Relaxed structures: Pnma SrGd2O4(100) on P63/mmc WSe2(0001)

1 cell of SrGd2O4(100) on 4 of WSe2(0001), with [010] along [11-20]; the film is strained by −4.4% and −4.6% in the plane and +4.0% along its normal. The learned potential PET-MAD placed the film on the substrate, for up to three pairs of terminations. DFT then relaxed up to 6 Å on each side of the interface, with the rest of the substrate held and the rest of the film rigid, and the same atoms of each slab alone.

The interface (16 Gd, 32 O, 32 Se, 8 Sr and 16 W atoms), relaxed in r2SCAN+rVV10:
104
Lattice="3.2993 0 0 0 11.4292 0 0 0 60.48" pbc="T T F"
Se 1.656 0.946 7.251
Se 0.006 3.803 7.251
Se 1.656 6.66 7.251
Se 0.006 9.518 7.251
W 0.004 1.898 8.915
W 1.653 4.755 8.915
W 0.004 7.613 8.915
W 1.653 10.47 8.915
Se 1.653 0.945 10.575
Se 0.004 3.803 10.575
Se 1.653 6.66 10.575
Se 0.004 9.517 10.575
Se 0 1.905 13.891
Se 1.65 4.762 13.891
Se 0 7.619 13.891
Se 1.65 10.477 13.891
W 1.65 0.952 15.557
W 0 3.81 15.557
W 1.65 6.667 15.557
W 0 9.524 15.557
Se 0 1.905 17.224
Se 1.65 4.762 17.224
Se 0 7.619 17.224
Se 1.65 10.477 17.224
Se 1.65 0.952 20.433
Se 0 3.81 20.433
Se 1.65 6.667 20.433
Se 0 9.524 20.433
W 0 1.905 22.099
W 1.65 4.762 22.099
W 0 7.619 22.099
W 1.65 10.477 22.099
Se 1.65 0.952 23.765
Se 0 3.81 23.765
Se 1.65 6.667 23.765
Se 0 9.524 23.765
Se 0.009 0.002 27.065
Se 1.658 2.872 27.082
Se 0.008 5.704 27.093
Se 1.658 8.55 27.053
W 0.009 1.921 28.737
W 0.009 7.621 28.736
W 1.658 10.441 28.711
W 1.658 4.765 28.764
Se 0.009 11.424 30.346
Se 1.658 2.856 30.424
Se 0.008 5.731 30.434
Se 1.658 8.548 30.411
Sr 1.664 10.67 33.04
O 0.015 8.803 33.158
O 0.015 0.85 33.967
Gd 1.666 7.901 34.486
Gd 1.665 2.371 34.691
O 1.666 5.732 34.752
O 1.665 10.022 35.351
O 0.016 3.347 35.584
Gd 0.016 5.452 36.224
O 0.016 7.734 36.192
Gd 0.016 11.122 36.233
O 1.665 1.262 36.643
O 1.666 4.665 37.716
Sr 0.016 2.712 38.031
Sr 1.666 8.35 38.021
O 0.016 10.409 38.362
O 0.017 6.945 39.308
O 1.667 1.908 39.835
Gd 1.666 5.435 39.833
Gd 1.665 11.134 39.805
O 0.017 4.265 40.582
O 1.666 9.159 40.718
O 0.016 0.083 41.451
Gd 0.017 2.284 41.482
Gd 0.016 7.981 41.455
O 1.666 6.472 41.982
O 1.666 2.938 42.89
Sr 0.016 5.052 43.245
Sr 1.665 10.765 43.265
O 0.018 8.653 43.624
O 0.016 0.754 44.534
Gd 1.668 7.996 45.03
Gd 1.666 2.263 45.059
O 1.666 5.793 45.062
O 0.016 3.438 45.803
O 1.667 9.972 45.94
Gd 0.017 5.418 46.709
O 0.018 7.619 46.677
Gd 0.016 11.146 46.681
O 1.667 1.228 47.204
O 1.667 4.742 48.104
Sr 0.017 2.631 48.468
Sr 1.666 8.433 48.451
O 0.017 10.396 48.771
O 0.016 6.945 49.803
Gd 1.667 5.402 50.226
O 1.668 1.976 50.253
Gd 1.667 11.148 50.277
O 1.666 9.053 50.936
O 0.017 4.294 51.017
O 0.017 0.062 51.663
Gd 0.017 8.019 51.722
Gd 0.017 2.195 51.908
O 1.665 6.551 52.49
O 1.667 3.142 53.175
Sr 0.02 4.896 53.416

The strained slab of Pnma SrGd2O4(100) alone (16 Gd, 32 O and 8 Sr atoms), relaxed in r2SCAN+rVV10:
56
Lattice="3.2993 0 0 0 11.4292 0 0 0 33.6" pbc="T T F"
Sr 1.68 10.68 6.539
O 0.03 8.883 6.72
O 0.03 0.894 7.434
Gd 1.68 7.951 8.021
Gd 1.68 2.379 8.25
O 1.68 5.785 8.318
O 1.68 10.084 8.861
O 0.03 3.382 9.121
O 0.03 7.789 9.745
Gd 0.03 5.493 9.768
Gd 0.03 11.133 9.778
O 1.68 1.28 10.188
O 1.68 4.69 11.266
Sr 0.03 2.745 11.576
Sr 1.68 8.375 11.573
O 0.029 10.435 11.907
O 0.031 6.973 12.854
O 1.68 1.937 13.381
Gd 1.68 5.463 13.379
Gd 1.679 11.162 13.351
O 0.03 4.294 14.128
O 1.679 9.188 14.264
O 0.029 0.111 14.998
Gd 0.031 2.312 15.028
Gd 0.03 8.009 15.001
O 1.68 6.501 15.528
O 1.68 2.967 16.436
Sr 0.029 5.08 16.792
Sr 1.679 10.793 16.811
O 0.032 8.682 17.17
O 0.03 0.783 18.08
Gd 1.68 2.292 18.605
O 1.68 5.822 18.608
Gd 1.682 8.024 18.576
O 0.029 3.466 19.349
O 1.681 10 19.486
O 0.031 7.647 20.223
Gd 0.03 11.175 20.227
Gd 0.031 5.446 20.255
O 1.68 1.257 20.75
O 1.68 4.77 21.65
Sr 0.031 2.659 22.014
Sr 1.68 8.461 21.997
O 0.03 10.424 22.317
O 0.03 6.974 23.349
O 1.681 2.005 23.799
Gd 1.68 5.431 23.773
Gd 1.681 11.177 23.823
O 1.68 9.081 24.483
O 0.031 4.323 24.563
O 0.031 0.09 25.209
Gd 0.03 8.048 25.268
Gd 0.031 2.224 25.454
O 1.678 6.579 26.036
O 1.681 3.17 26.721
Sr 0.033 4.924 26.962
